Relaxed structures from a DFT study of Mo(CO)6 adsorbed on α-cristobalite SiO2(101) with 2.4 OSiMe3 and 2.4 OH per nm²

They can include metastable forms and reference structures, such as a clean host or a free molecule. Learned potentials proposed many of the starting structures, and made any amorphous part.

A slab (C18H48MoO70Si36), relaxed in r2SCAN+rVV10 with the first 40 atoms held:
173
Lattice="12.8567 0 0 -2.0524 12.6918 0 0 0 33" pbc="T T F"
H 7.08 2.814 5
H 3.353 5.987 5
H -0.375 9.16 5
H 8.755 12.333 5
H 1.73 0.184 5.474
H 10.859 3.357 5.474
H 7.132 6.53 5.474
H 3.405 9.703 5.474
O 5.86 1.102 6.332
O 2.133 4.275 6.332
O 11.262 7.448 6.332
O 7.535 10.621 6.332
Si 6.589 2.542 6.355
Si 2.862 5.715 6.355
Si -0.866 8.888 6.355
Si 8.264 12.061 6.355
Si 2.254 0.294 6.843
O 9.267 0.518 6.773
Si 11.383 3.467 6.843
O 5.539 3.691 6.773
Si 7.656 6.64 6.843
O 1.812 6.864 6.773
Si 3.929 9.813 6.843
O 10.941 10.037 6.773
O 0 2.816 6.898
O 9.129 5.989 6.898
O 5.402 9.162 6.898
O 1.675 12.335 6.898
Si 5.232 0.017 7.345
O 2.383 1.84 7.29
Si 1.505 3.19 7.345
O 11.512 5.013 7.29
Si 10.634 6.363 7.345
O 7.785 8.186 7.29
Si 6.907 9.536 7.345
O 4.058 11.358 7.29
O 7.806 2.577 7.414
O 4.078 5.75 7.414
O 0.351 8.923 7.414
O 9.48 12.096 7.414
Si 9.104 1.723 7.832
Si 5.377 4.892 7.847
Si 1.648 8.068 7.84
O 10.411 2.671 7.866
O 6.681 5.845 7.866
O 2.957 9.016 7.866
Si 10.777 11.234 7.855
O -0.774 12.189 7.866
O 5.277 0.627 8.839
O 1.528 3.798 8.849
O 10.686 7.001 8.827
O 6.928 10.153 8.847
O 8.88 1.124 9.306
O 5.185 4.298 9.336
O 1.429 7.483 9.324
O 10.582 10.641 9.346
O 9.575 5.084 10.199
Si 4.814 0.206 10.326
O 0.468 1.901 10.308
Si 10.228 6.562 10.309
O 5.824 8.254 10.258
Si 6.479 9.73 10.341
O 2.08 11.433 10.263
Si 1.107 3.385 10.355
O 11.084 0.572 10.663
Si 9.593 1.175 10.748
O 3.608 6.921 10.705
O 7.362 3.767 10.764
Si 5.855 4.34 10.806
Si 2.118 7.534 10.781
O -0.132 10.086 10.809
Si -1.638 10.671 10.835
O 3.719 1.265 10.855
O 0.003 4.411 10.942
O 9.115 7.593 10.857
O 5.382 10.758 10.938
O 6.08 0.255 11.325
Si 12.54 0.886 11.299
O 9.694 2.69 11.313
O 2.383 3.453 11.342
Si 8.871 4.078 11.257
O 11.489 6.602 11.312
Si 5.084 7.239 11.28
Si 1.367 10.425 11.318
O 5.917 5.858 11.376
O 2.211 9.044 11.361
O 7.735 9.762 11.352
O -1.558 12.187 11.405
O 8.702 0.278 11.736
Si 3.62 2.537 11.845
O 4.971 3.424 11.793
O 1.235 6.631 11.773
O 10.312 9.762 11.815
Si -0.112 5.743 11.858
Si 8.972 8.856 11.863
Si 5.296 12.095 11.851
O 12.436 1.485 12.803
O 8.942 4.692 12.756
O 5.047 7.841 12.787
O 1.404 11.034 12.821
H 12.066 2.366 12.918
H 8.466 5.509 12.932
H 4.641 8.703 12.923
H 0.934 11.856 12.993
O 3.382 2.002 13.341
O 8.705 8.302 13.342
O -0.319 5.352 13.403
O 5.136 11.737 13.411
H 7.627 2.193 13.581
H -0.043 8.431 13.592
H 11.099 8.125 13.878
H 5.964 1.766 13.982
H 9.902 0.546 14.202
H 3.768 4.982 14.182
H 6.674 6.073 14.152
H 6.391 9.89 14.217
C 6.992 1.742 14.348
C -0.764 8.037 14.314
H 0.887 3.544 14.388
Si 7.55 0.005 14.734
H 5.173 4.047 14.696
H 2.131 6.781 14.747
Si -0.291 6.297 14.781
Si 7.983 8.072 14.817
Si 3.155 2.663 14.852
C 4.122 4.253 14.915
O -0.991 11.71 14.949
C 9.392 0.048 15.03
H 0.828 1.905 15.032
H 8.157 5.563 14.998
C 7.372 6.319 14.958
C 1.332 2.871 15.123
C 6.556 9.235 15.071
H 7.781 11.749 15.148
H 7.056 2.383 15.233
H -0.721 8.689 15.189
H 5.631 8.683 15.247
H 10.401 5.372 15.535
C 1.425 6.406 15.492
H 3.452 0.443 15.89
H 9.605 0.617 15.94
H 4.071 4.724 15.899
H 1.801 5.458 15.871
H 6.803 6.238 15.89
H 6.745 9.864 15.942
H 3.52 11.808 15.896
C 11.407 5.436 15.954
H 9.69 9.417 15.968
C 3.799 1.456 16.111
H 1.129 3.27 16.119
H 11.759 4.413 16.113
H 10.068 7.703 16.14
C 9.256 8.426 16.127
C -1.065 11.628 16.084
H 4.886 1.431 16.154
C 4.565 11.968 16.168
H 1.414 7.117 16.323
H 4.978 11.006 16.469
H 11.351 5.926 16.927
H 4.586 12.627 17.039
H 3.432 1.725 17.105
H 8.781 8.422 17.113
O 8.468 11.276 17.998
C 9.607 11.355 18.025
O -0.829 8.33 18.098
C -0.992 9.461 18.087
Mo -1.203 11.502 18.142
C 0.705 0.854 18.278
O 0.633 1.988 18.395
C 0.839 11.622 18.351
O 1.967 11.664 18.514
C -1.363 11.396 20.181
O -1.458 11.338 21.318

A slab (C18H48MoO70Si36), relaxed in r2SCAN+rVV10 with the first 40 atoms held:
173
Lattice="12.8567 0 0 -2.0524 12.6918 0 0 0 33" pbc="T T F"
H 7.08 2.814 5
H 3.353 5.987 5
H -0.375 9.16 5
H 8.755 12.333 5
H 1.73 0.184 5.474
H 10.859 3.357 5.474
H 7.132 6.53 5.474
H 3.405 9.703 5.474
O 5.86 1.102 6.332
O 2.133 4.275 6.332
O 11.262 7.448 6.332
O 7.535 10.621 6.332
Si 6.589 2.542 6.355
Si 2.862 5.715 6.355
Si -0.866 8.888 6.355
Si 8.264 12.061 6.355
Si 2.254 0.294 6.843
O 9.267 0.518 6.773
Si 11.383 3.467 6.843
O 5.539 3.691 6.773
Si 7.656 6.64 6.843
O 1.812 6.864 6.773
Si 3.929 9.813 6.843
O 10.941 10.037 6.773
O 0 2.816 6.898
O 9.129 5.989 6.898
O 5.402 9.162 6.898
O 1.675 12.335 6.898
Si 5.232 0.017 7.345
O 2.383 1.84 7.29
Si 1.505 3.19 7.345
O 11.512 5.013 7.29
Si 10.634 6.363 7.345
O 7.785 8.186 7.29
Si 6.907 9.536 7.345
O 4.058 11.358 7.29
O 7.806 2.577 7.414
O 4.078 5.75 7.414
O 0.351 8.923 7.414
O 9.48 12.096 7.414
Si 9.104 1.72 7.838
Si 5.379 4.894 7.841
Si 1.647 8.066 7.834
O 10.41 2.671 7.866
O 6.682 5.848 7.864
O 2.955 9.015 7.866
Si 10.78 11.234 7.857
O -0.775 12.194 7.865
O 5.258 0.65 8.834
O 10.668 7.016 8.821
O 6.952 10.163 8.841
O 1.492 3.783 8.862
O 8.898 1.111 9.314
O 5.203 4.292 9.324
O 1.423 7.446 9.303
O 10.615 10.637 9.351
O 9.736 5.017 10.208
O 5.914 8.198 10.198
O 2.145 11.403 10.218
Si 4.866 0.18 10.329
Si 10.308 6.527 10.314
Si 6.545 9.68 10.328
O 0.552 1.867 10.393
Si 1.167 3.362 10.393
O 11.136 0.568 10.636
O 3.677 6.882 10.569
O 7.451 3.799 10.666
Si 2.19 7.487 10.719
Si 9.628 1.126 10.752
Si 5.932 4.324 10.765
O -0.071 10.085 10.804
Si -1.592 10.632 10.836
O 3.781 1.184 10.978
O 9.17 7.474 10.956
O 5.437 10.669 10.966
O 0.086 4.354 11.086
Si 8.944 4.047 11.238
O 11.628 6.616 11.23
Si 5.127 7.205 11.205
O 6.181 0.212 11.259
Si 12.572 0.847 11.331
O 9.707 2.629 11.348
O 2.512 3.449 11.281
O 2.293 9.001 11.273
O 7.816 9.696 11.314
Si 1.452 10.383 11.272
O 5.955 5.829 11.37
O -1.554 12.133 11.454
O 8.781 0.182 11.74
O 5.105 3.356 11.744
O 1.364 6.582 11.756
O 10.384 9.671 11.788
Si 5.353 12.029 11.843
Si 3.717 2.538 11.86
Si -0.024 5.763 11.883
Si 9.027 8.796 11.89
O 8.973 4.664 12.734
O 5.011 7.847 12.691
O 12.418 1.422 12.847
H 4.635 8.73 12.769
O 1.573 10.944 12.782
H 12.027 2.297 12.945
H 8.568 5.524 12.88
H 1.057 11.711 13.048
O 3.484 2.172 13.406
O 8.731 8.317 13.391
H -0.097 8.639 13.352
O 5.114 11.665 13.387
O -0.294 5.554 13.453
H 7.622 1.951 13.576
H 5.866 1.871 13.723
H 3.902 5.246 13.816
H 11.109 8.339 13.891
H 6.859 5.955 14.112
O 9.066 11.162 14.112
C 6.8 1.676 14.245
C -0.705 8.3 14.196
H 1.075 4.007 14.309
H 5.318 4.361 14.388
H 2.267 7.086 14.45
H 6.411 9.909 14.42
O -0.029 12.583 14.398
C 4.282 4.613 14.623
Si -0.148 6.611 14.743
Si 3.303 3.045 14.813
Si 7.992 8.027 14.85
Si 4.959 12.592 14.764
H 0.967 2.361 14.893
C 7.512 6.234 14.944
H 5.565 8.449 14.93
C 1.484 3.308 15.037
H 8.349 5.536 14.992
H -0.555 9.023 15.002
H 9.385 0.303 15.129
H 6.862 2.349 15.104
C 6.458 9.053 15.093
C 9.579 11.542 15.057
H 2.621 11.904 15.178
C -0.821 12.593 15.222
C 1.623 6.798 15.285
H 4.283 5.213 15.536
O 11.121 2.413 15.732
H 2.037 5.9 15.74
C 3.567 11.813 15.714
C 6.538 12.573 15.746
H 10.646 5.728 15.795
H 3.781 10.746 15.824
H 6.921 6.096 15.855
C 11.673 1.465 16.046
H 1.244 3.677 16.038
H 1.671 7.601 16.027
H 10.2 8.125 16.037
C 11.681 5.876 16.107
H 6.429 9.425 16.12
H 6.845 11.586 16.087
C 9.171 8.41 16.242
H 5.012 1.935 16.256
C 3.935 2.09 16.282
H 3.459 1.115 16.391
H -0.776 4.899 16.386
H 9.157 9.47 16.497
H 8.476 0.526 16.622
Mo 10.575 12.427 16.623
H 3.447 12.239 16.711
H 11.684 6.509 16.997
H 8.848 7.862 17.132
H 3.704 2.667 17.182
C -1.346 10.717 17.269
O -0.807 9.786 17.653
C 0.817 0.849 17.993
C 9.069 12.021 17.971
O 1.398 1.513 18.718
O 8.249 11.748 18.717

A slab (C18H48MoO70Si36), relaxed in r2SCAN+rVV10 with the first 40 atoms held:
173
Lattice="12.8567 0 0 -2.0524 12.6918 0 0 0 33" pbc="T T F"
H 7.08 2.814 5
H 3.353 5.987 5
H -0.375 9.16 5
H 8.755 12.333 5
H 1.73 0.184 5.474
H 10.859 3.357 5.474
H 7.132 6.53 5.474
H 3.405 9.703 5.474
O 5.86 1.102 6.332
O 2.133 4.275 6.332
O 11.262 7.448 6.332
O 7.535 10.621 6.332
Si 6.589 2.542 6.355
Si 2.862 5.715 6.355
Si -0.866 8.888 6.355
Si 8.264 12.061 6.355
Si 2.254 0.294 6.843
O 9.267 0.518 6.773
Si 11.383 3.467 6.843
O 5.539 3.691 6.773
Si 7.656 6.64 6.843
O 1.812 6.864 6.773
Si 3.929 9.813 6.843
O 10.941 10.037 6.773
O 0 2.816 6.898
O 9.129 5.989 6.898
O 5.402 9.162 6.898
O 1.675 12.335 6.898
Si 5.232 0.017 7.345
O 2.383 1.84 7.29
Si 1.505 3.19 7.345
O 11.512 5.013 7.29
Si 10.634 6.363 7.345
O 7.785 8.186 7.29
Si 6.907 9.536 7.345
O 4.058 11.358 7.29
O 7.806 2.577 7.414
O 4.078 5.75 7.414
O 0.351 8.923 7.414
O 9.48 12.096 7.414
Si 9.104 1.721 7.839
Si 5.376 4.892 7.846
Si 1.649 8.071 7.834
O 10.41 2.671 7.866
O 6.682 5.843 7.866
O 2.958 9.015 7.865
Si 10.777 11.235 7.854
O -0.774 12.19 7.865
O 5.286 0.637 8.836
O 10.681 6.99 8.832
O 6.966 10.149 8.843
O 1.497 3.791 8.86
O 8.887 1.124 9.318
O 5.172 4.295 9.331
O 1.421 7.489 9.315
O 10.587 10.64 9.345
O 9.633 5.055 10.246
O 5.904 8.203 10.229
O 2.1 11.405 10.202
Si 4.832 0.177 10.314
O 0.467 1.895 10.341
Si 10.262 6.544 10.325
Si 6.523 9.692 10.327
Si 1.115 3.374 10.38
O 3.643 6.945 10.626
O 11.08 0.574 10.697
O 7.377 3.776 10.705
Si 9.579 1.152 10.773
Si 5.863 4.322 10.792
Si 2.15 7.534 10.75
O -0.115 10.089 10.794
Si -1.622 10.668 10.829
O 3.73 1.208 10.883
O 9.146 7.56 10.895
O 5.393 10.702 10.885
O 0.033 4.381 11.046
Si 5.107 7.227 11.247
O 6.093 0.196 11.319
Si 12.54 0.877 11.328
O 2.427 3.427 11.322
Si 8.863 4.064 11.273
O 11.546 6.605 11.296
Si 1.391 10.426 11.284
O 9.653 2.657 11.37
O 5.901 5.829 11.39
O 2.22 9.038 11.353
O 7.763 9.739 11.355
O -1.55 12.18 11.406
O 8.7 0.218 11.743
O 1.305 6.601 11.741
Si 3.649 2.505 11.844
O 5.015 3.368 11.774
O 10.337 9.752 11.809
Si 5.303 12.015 11.828
Si -0.066 5.762 11.89
Si 9.003 8.842 11.878
O 5.027 7.857 12.739
O 12.454 1.447 12.844
O 8.859 4.677 12.774
O 1.451 11.077 12.769
H 8.488 5.554 12.907
H 4.662 8.74 12.852
H 1.086 11.959 12.897
H 11.981 2.269 13.006
H 0.084 8.628 13.223
O 3.415 1.995 13.351
O 8.745 8.303 13.363
O 5.126 11.56 13.359
O -0.259 5.533 13.474
H 7.744 1.973 13.765
H 11.319 8.35 13.845
H 6.023 1.617 13.943
C -0.48 8.323 14.107
H 4.097 4.929 14.193
H 2.498 6.914 14.153
H 1.049 3.73 14.343
C 6.998 1.517 14.425
H 7.804 12.643 14.378
H 6.351 9.672 14.526
H 5.4 3.869 14.724
Si 0.081 6.648 14.68
Si 5.374 12.426 14.765
Si 3.252 2.68 14.862
C 4.371 4.17 14.93
H 7.359 5.858 14.865
Si 8.275 8.155 14.946
H -0.301 9.08 14.874
C 1.903 6.721 15.048
H 5.811 8.082 15.049
H 0.874 2.155 15.115
O 10.776 3 15.076
C 1.457 3.08 15.118
H 9.107 5.782 15.114
C 6.569 8.849 15.207
C 7.179 12.358 15.229
H 6.981 2.103 15.347
C 8.204 6.339 15.367
H 2.268 5.805 15.51
H 9.698 10.062 15.642
H 7.506 11.381 15.584
H 2.089 7.541 15.749
H 3.247 11.603 15.679
H 4.348 4.643 15.915
H 9.425 0.387 16.027
H 3.229 0.472 15.973
C 9.502 9.054 16.018
C 4.28 11.622 16.032
H 4.816 1.229 16.149
C 3.745 1.422 16.136
H 1.316 3.572 16.083
H 10.968 6.019 16.069
H 10.458 8.534 16.082
C 10.727 2.87 16.208
C -0.81 6.084 16.211
H 6.476 9.22 16.231
H 4.592 10.589 16.195
H 8.034 6.235 16.443
H -0.446 5.1 16.51
H -0.622 6.772 17.04
H 9.109 9.151 17.034
H 4.303 12.141 16.991
H 3.461 1.781 17.13
O 9.578 12.277 17.926
C 11.259 0.659 18.032
O 7.555 1.717 18.013
C 8.653 2.026 18.082
Mo 10.614 2.6 18.256
C -0.294 3.193 18.516
C 9.997 4.542 18.516
O 0.785 3.521 18.699
O 9.649 5.616 18.689
C 10.477 2.3 20.277
O 10.396 2.128 21.403

A slab (C18H48MoO70Si36), relaxed in r2SCAN+rVV10 with the first 40 atoms held:
173
Lattice="12.8567 0 0 -2.0524 12.6918 0 0 0 33" pbc="T T F"
H 7.08 2.814 5
H 3.353 5.987 5
H -0.375 9.16 5
H 8.755 12.333 5
H 1.73 0.184 5.474
H 10.859 3.357 5.474
H 7.132 6.53 5.474
H 3.405 9.703 5.474
O 5.86 1.102 6.332
O 2.133 4.275 6.332
O 11.262 7.448 6.332
O 7.535 10.621 6.332
Si 6.589 2.542 6.355
Si 2.862 5.715 6.355
Si -0.866 8.888 6.355
Si 8.264 12.061 6.355
Si 2.254 0.294 6.843
O 9.267 0.518 6.773
Si 11.383 3.467 6.843
O 5.539 3.691 6.773
Si 7.656 6.64 6.843
O 1.812 6.864 6.773
Si 3.929 9.813 6.843
O 10.941 10.037 6.773
O 0 2.816 6.898
O 9.129 5.989 6.898
O 5.402 9.162 6.898
O 1.675 12.335 6.898
Si 5.232 0.017 7.345
O 2.383 1.84 7.29
Si 1.505 3.19 7.345
O 11.512 5.013 7.29
Si 10.634 6.363 7.345
O 7.785 8.186 7.29
Si 6.907 9.536 7.345
O 4.058 11.358 7.29
O 7.806 2.577 7.414
O 4.078 5.75 7.414
O 0.351 8.923 7.414
O 9.48 12.096 7.414
Si 9.103 1.72 7.836
Si 5.378 4.891 7.849
Si 1.648 8.071 7.835
O 10.41 2.671 7.868
O 6.681 5.845 7.865
O 2.958 9.015 7.865
Si 10.778 11.235 7.853
O -0.774 12.191 7.865
O 5.28 0.64 8.835
O 10.663 6.992 8.832
O 6.965 10.152 8.841
O 1.498 3.803 8.855
O 8.883 1.106 9.308
O 5.199 4.286 9.336
O 1.411 7.494 9.316
O 10.587 10.645 9.344
O 5.899 8.214 10.236
O 2.104 11.408 10.211
Si 4.827 0.184 10.314
O 0.444 1.907 10.309
O 9.594 5.085 10.257
Si 10.236 6.569 10.332
Si 6.519 9.703 10.325
Si 1.101 3.381 10.368
O 3.634 6.954 10.616
O 11.082 0.541 10.683
Si 9.586 1.134 10.756
O 7.377 3.773 10.782
Si 5.862 4.329 10.812
Si 2.141 7.537 10.751
O -0.116 10.093 10.791
Si -1.62 10.68 10.826
O 3.72 1.211 10.882
O 9.145 7.607 10.9
O 5.382 10.718 10.867
O 0.015 4.383 11.039
Si 5.095 7.237 11.248
O 6.092 0.217 11.314
Si 12.54 0.879 11.303
O 9.684 2.648 11.325
O 2.404 3.424 11.321
Si 8.886 4.057 11.284
O 11.538 6.619 11.281
Si 1.387 10.428 11.288
O 5.878 5.837 11.393
O 2.211 9.038 11.362
O 7.753 9.77 11.356
O -1.531 12.196 11.394
O 8.697 0.226 11.743
O 1.296 6.598 11.741
Si 3.631 2.509 11.843
O 4.993 3.376 11.78
O 10.333 9.788 11.815
Si 5.297 12.025 11.815
Si -0.083 5.769 11.875
Si 8.995 8.879 11.892
O 4.995 7.87 12.736
O 12.446 1.471 12.813
O 8.943 4.73 12.756
H 4.629 8.755 12.839
O 1.44 11.082 12.774
H 12.094 2.359 12.925
H 1.066 11.96 12.896
H 0.015 8.63 13.222
O 3.387 1.998 13.349
O 5.108 11.564 13.343
O 8.746 8.404 13.394
H 9.195 4.184 13.503
O -0.291 5.527 13.457
H 7.657 1.94 13.694
H 5.945 1.619 13.949
H 11.255 8.34 13.852
C -0.543 8.317 14.106
H 4.037 4.94 14.188
H 2.446 6.921 14.181
H 1.007 3.742 14.343
H 9.796 0.018 14.446
C 6.934 1.517 14.399
H 6.305 9.677 14.505
H 7.391 5.859 14.578
H 5.344 3.895 14.731
Si 0.025 6.642 14.671
Si 5.31 12.426 14.754
Si 3.206 2.685 14.856
C 4.31 4.185 14.929
Si 8.217 8.147 14.937
H -0.363 9.069 14.878
H 0.823 2.149 15.084
C 1.406 3.074 15.107
O 10.396 3.095 15.083
C 1.84 6.722 15.066
H 5.752 8.103 15.057
H 9.057 5.806 15.156
C 6.518 8.865 15.199
H 6.958 2.125 15.306
C 8.102 6.318 15.268
C 7.101 12.378 15.267
H 2.203 5.805 15.529
H 7.438 11.394 15.589
H 3.164 11.592 15.609
H 2.011 7.54 15.773
H 9.576 10.015 15.839
H 4.278 4.661 15.913
H 3.192 0.482 15.979
H 10.89 6.039 16.04
C 4.187 11.616 15.99
H 9.306 0.376 16.101
C 3.702 1.435 16.138
H 1.261 3.548 16.081
H 10.398 8.48 16.102
C 9.422 8.965 16.102
H 4.774 1.248 16.154
C 10.417 2.952 16.219
C -0.886 6.047 16.18
H 6.434 9.253 16.217
H 4.502 10.584 16.156
H 7.74 6.163 16.289
H -0.564 5.033 16.417
H -0.664 6.68 17.043
H 4.18 12.13 16.953
H 3.414 1.799 17.129
H 9.034 8.932 17.123
O 9.411 12.398 17.995
C 11.057 0.768 18.074
O 7.326 1.755 18.055
C 8.417 2.089 18.114
Mo 10.369 2.701 18.259
C 12.318 3.314 18.494
C 9.744 4.648 18.479
O 9.402 5.727 18.621
O 0.54 3.644 18.668
C 10.247 2.443 20.292
O 10.17 2.294 21.421

A slab (C18H48MoO70Si36), relaxed in r2SCAN+rVV10 with the first 40 atoms held:
173
Lattice="12.8567 0 0 -2.0524 12.6918 0 0 0 33" pbc="T T F"
H 7.08 2.814 5
H 3.353 5.987 5
H -0.375 9.16 5
H 8.755 12.333 5
H 1.73 0.184 5.474
H 10.859 3.357 5.474
H 7.132 6.53 5.474
H 3.405 9.703 5.474
O 5.86 1.102 6.332
O 2.133 4.275 6.332
O 11.262 7.448 6.332
O 7.535 10.621 6.332
Si 6.589 2.542 6.355
Si 2.862 5.715 6.355
Si -0.866 8.888 6.355
Si 8.264 12.061 6.355
Si 2.254 0.294 6.843
O 9.267 0.518 6.773
Si 11.383 3.467 6.843
O 5.539 3.691 6.773
Si 7.656 6.64 6.843
O 1.812 6.864 6.773
Si 3.929 9.813 6.843
O 10.941 10.037 6.773
O 0 2.816 6.898
O 9.129 5.989 6.898
O 5.402 9.162 6.898
O 1.675 12.335 6.898
Si 5.232 0.017 7.345
O 2.383 1.84 7.29
Si 1.505 3.19 7.345
O 11.512 5.013 7.29
Si 10.634 6.363 7.345
O 7.785 8.186 7.29
Si 6.907 9.536 7.345
O 4.058 11.358 7.29
O 7.806 2.577 7.414
O 4.078 5.75 7.414
O 0.351 8.923 7.414
O 9.48 12.096 7.414
Si 9.104 1.722 7.835
Si 5.376 4.892 7.844
Si 1.649 8.069 7.837
O 10.411 2.671 7.867
O 6.681 5.845 7.866
O 2.957 9.016 7.865
Si 10.778 11.234 7.855
O -0.774 12.19 7.866
O 5.269 0.62 8.844
O 10.672 7.007 8.826
O 6.958 10.147 8.844
O 1.517 3.801 8.853
O 8.889 1.117 9.311
O 5.17 4.293 9.326
O 1.428 7.484 9.319
O 10.585 10.639 9.346
O 9.582 5.085 10.205
O 5.826 8.244 10.239
Si 4.789 0.2 10.326
O 0.452 1.908 10.293
Si 10.23 6.565 10.314
Si 6.486 9.715 10.324
O 2.055 11.427 10.256
Si 1.104 3.389 10.364
O 11.07 0.57 10.718
O 7.362 3.757 10.715
O 3.615 6.919 10.688
Si 9.579 1.18 10.765
Si 5.858 4.332 10.787
Si 2.126 7.532 10.77
O -0.144 10.076 10.837
Si -1.646 10.671 10.84
O 3.704 1.259 10.865
O 9.118 7.588 10.886
O 5.384 10.771 10.859
O 0.008 4.405 10.988
Si 8.855 4.081 11.249
O 6.051 0.238 11.336
Si 12.548 0.896 11.301
O 9.68 2.693 11.323
O 2.385 3.442 11.348
O 11.503 6.61 11.297
Si 5.091 7.227 11.265
O 2.22 9.044 11.349
Si 1.362 10.418 11.324
O 5.928 5.85 11.356
O 7.715 9.745 11.366
O -1.556 12.191 11.398
O 8.665 0.291 11.751
O 4.985 3.413 11.777
O 1.25 6.628 11.761
O 10.288 9.78 11.82
Si 5.28 12.074 11.805
Si 3.627 2.536 11.856
Si -0.108 5.759 11.877
Si 8.963 8.853 11.887
O 8.875 4.693 12.745
O 12.495 1.495 12.806
O 5.055 7.826 12.773
O 1.428 11.028 12.825
H 8.426 5.526 12.911
H 4.584 8.651 12.926
H 12.08 2.351 12.961
H 0.855 11.765 13.058
O 5.115 11.593 13.34
O 3.435 2.023 13.363
O -0.316 5.452 13.438
O 8.699 8.325 13.374
H -0.035 8.55 13.418
H 7.609 11.193 13.514
H 8.816 12.499 13.509
H 7.812 1.895 13.91
H 11.155 8.21 13.88
H 6.054 1.72 13.95
C 8.389 11.678 14.095
H 4.064 4.979 14.195
C -0.67 8.182 14.228
H 1.079 3.798 14.316
H 2.299 6.881 14.347
H 6.255 9.656 14.343
H 9.222 10.992 14.262
H 6.909 5.949 14.425
C 6.974 1.507 14.498
O 10.759 2.91 14.727
H 5.387 3.949 14.742
Si -0.113 6.483 14.746
Si 5.133 12.385 14.78
Si 3.248 2.723 14.869
C 4.348 4.227 14.935
Si 8.097 8.069 14.905
H 0.88 2.185 14.994
H 8.544 5.59 15.029
C 1.452 3.11 15.076
C 7.693 6.266 15.119
H -0.574 8.894 15.053
C 1.685 6.625 15.214
C 6.525 9.034 15.194
O -1.128 12.093 15.158
H 6.955 2.055 15.442
H 5.695 8.346 15.369
C 7.929 12.259 15.389
C 11.006 2.087 15.489
H 2.965 11.52 15.476
O 6.63 12.288 15.546
H 2.087 5.718 15.661
C -2.024 12.514 15.744
H 4.309 4.703 15.919
H 10.713 5.614 15.875
H 1.794 7.433 15.944
C 3.969 11.516 15.905
H 3.232 0.532 16.011
H 9.682 9.631 16.02
H 4.28 10.476 16.017
H 1.254 3.539 16.06
C 11.761 5.753 16.144
H 7.283 6.137 16.126
H 10.26 7.969 16.131
H 6.626 9.678 16.07
H 4.804 1.316 16.221
C 3.731 1.49 16.171
C 9.369 8.593 16.154
H -0.696 4.774 16.416
Mo 11.292 0.547 16.791
H 3.927 11.972 16.895
H 11.806 6.388 17.033
H 3.411 1.864 17.148
H 8.933 8.514 17.154
C 9.639 1.193 17.806
C 12.573 1.665 17.933
C 9.308 11.643 18.092
O 8.692 1.542 18.348
O 0.454 2.321 18.52
O 9.302 10.772 18.834
